Relaxed crystal structures

BaCoIO6 (P312), relaxed in r2SCAN+U:
{"group": "P312", "cell": {"a": 5.043, "c": 5.865}, "sites": [["Ba", "1a", 0, 0, 0], ["Co", "1d", "1/3", "2/3", 0.5], ["I", "1f", "2/3", "1/3", 0.5], ["O", "6l", 0.3809, 0.0038, 0.3182]]}

BaCoIO6 (P-31c), relaxed in r2SCAN+U:
{"group": "P-31c", "cell": {"a": 5.043, "c": 11.731}, "sites": [["Ba", "2b", 0, 0, 0], ["Co", "2c", "1/3", "2/3", 0.25], ["I", "2d", "2/3", "1/3", 0.25], ["O", "12i", 0.0038, 0.3809, 0.6591]]}

BaCo2O3(CO3) (P1), relaxed in r2SCAN+U:
{"group": "P1", "cell": {"a": 4.97, "b": 4.981, "c": 11.735, "alpha": 85.38, "beta": 86.2, "gamma": 120.03}, "sites": [["Co", "1a", 0, 0, 0], ["C", "1a", 0.2978, 0.6278, 0.1127], ["O", "1a", 0.1574, 0.3288, 0.1193], ["O", "1a", 0.5949, 0.7853, 0.1164], ["O", "1a", 0.1379, 0.7649, 0.119], ["Ba", "1a", 0.5931, 0.2533, 0.2263], ["C", "1a", 0.8663, 0.8557, 0.4084], ["O", "1a", 0.1629, 0.0086, 0.4108], ["O", "1a", 0.7116, -0.0019, 0.41], ["O", "1a", 0.7224, 0.5584, 0.4094], ["Ba", "1a", 0.1605, 0.4816, 0.5225], ["O", "1a", 0.0944, 0.0866, 0.7131], ["O", "1a", 0.4214, 0.7528, 0.7141], ["O", "1a", 0.7677, 0.426, 0.7139], ["Co", "1a", 0.7329, 0.0591, 0.795], ["Co", "1a", 0.0673, 0.7261, 0.7946], ["Co", "1a", 0.4017, 0.3936, 0.7949], ["O", "1a", 0.3563, 0.0269, 0.8798], ["O", "1a", 0.0375, 0.3516, 0.88], ["O", "1a", 0.7222, 0.7073, 0.8796]]}

BaCoIO6 (C2/m), relaxed in r2SCAN+U:
{"group": "C2/m", "cell": {"a": 9.657, "b": 5.668, "c": 10.017, "beta": 110.95}, "sites": [["Ba", "4i", 0.1215, 0, 0.3782], ["Co", "2a", 0, 0, 0], ["Co", "2d", 0, 0.5, 0.5], ["I", "4i", 0.4028, 0, 0.2183], ["O", "4i", 0.1956, 0, 0.1287], ["O", "4i", 0.3993, 0, 0.6319], ["O", "8j", 0.0532, 0.2511, 0.8735], ["O", "8j", 0.1211, 0.2848, 0.6365]]}

BaPbCo2O6 (P312), relaxed in r2SCAN+U:
{"group": "P312", "cell": {"a": 5.193, "c": 6.316}, "sites": [["Ba", "1a", 0, 0, 0], ["Co", "1b", 0, 0, 0.5], ["Co", "1d", "1/3", "2/3", 0.5], ["Pb", "1f", "2/3", "1/3", 0.5], ["O", "6l", 0.2996, 0.9666, 0.3365]]}

BaCo2ThO6 (P21/m), relaxed in r2SCAN+U:
{"group": "P2_1/m", "cell": {"a": 5.56, "b": 5.527, "c": 7.629, "beta": 90.32}, "sites": [["Ba", "2e", 0.242, 0.25, 0.0005], ["Co", "2e", 0.7455, 0.25, 0.2425], ["Co", "2e", 0.7485, 0.25, 0.7411], ["Th", "2e", 0.2395, 0.25, 0.4997], ["O", "2e", 0.7262, 0.25, 0.0022], ["O", "2e", 0.7942, 0.25, 0.4961], ["O", "4f", 0.0071, 0.5059, 0.2664], ["O", "4f", 0.4937, 0.5056, 0.2981]]}
